Relaxed crystal structures

BeB2ON2 (Cmc21), relaxed in r2SCAN:
{"group": "Cmc2_1", "cell": {"a": 7.823, "b": 4.519, "c": 4.254}, "sites": [["Be", "4a", 0, 0.1741, 0], ["B", "8b", 0.1759, 0.3419, 0.5053], ["O", "4a", 0, 0.1855, 0.3942], ["N", "8b", 0.1776, 0.3444, 0.8679]]}

SiC (P63mc), relaxed in r2SCAN:
{"group": "P6_3mc", "cell": {"a": 3.075, "c": 5.048}, "sites": [["Si", "2b", "1/3", "2/3", 0], ["C", "2b", "1/3", "2/3", 0.3758]]}

AlSi2C2N (Cmc21), relaxed in r2SCAN:
{"group": "Cmc2_1", "cell": {"a": 9.209, "b": 5.36, "c": 5.05}, "sites": [["Al", "4a", 0, 0.1671, 0], ["Si", "8b", 0.1683, 0.3347, 0.4936], ["N", "4a", 0, 0.1803, 0.388], ["C", "8b", 0.1735, 0.3415, 0.863]]}

Si2BC2P (Cmc21), relaxed in r2SCAN:
{"group": "Cmc2_1", "cell": {"a": 9.325, "b": 5.397, "c": 5.14}, "sites": [["P", "4a", 0, 0.1734, 0], ["Si", "8b", 0.1697, 0.3347, 0.5149], ["B", "4a", 0, 0.1583, 0.3739], ["C", "8b", 0.1636, 0.3322, 0.8895]]}

SiC (Cmc21), relaxed in r2SCAN:
{"group": "Cmc2_1", "cell": {"a": 9.272, "b": 5.331, "c": 5.327}, "sites": [["Si", "4a", 0, 0.1548, 0.878], ["Si", "8b", 0.1731, 0.3384, 0.5399], ["C", "4a", 0, 0.1578, 0.5195], ["C", "8b", 0.1727, 0.341, 0.9029]]}

AlSi2C2N (P3m1), relaxed in r2SCAN:
{"group": "P3m1", "cell": {"a": 3.082, "c": 7.572}, "sites": [["Al", "1a", 0, 0, 0], ["C", "1a", 0, 0, 0.2604], ["Si", "1b", "1/3", "2/3", 0.3384], ["C", "1b", "1/3", "2/3", 0.5924], ["Si", "1c", "2/3", "1/3", 0.6708], ["N", "1c", "2/3", "1/3", 0.9072]]}
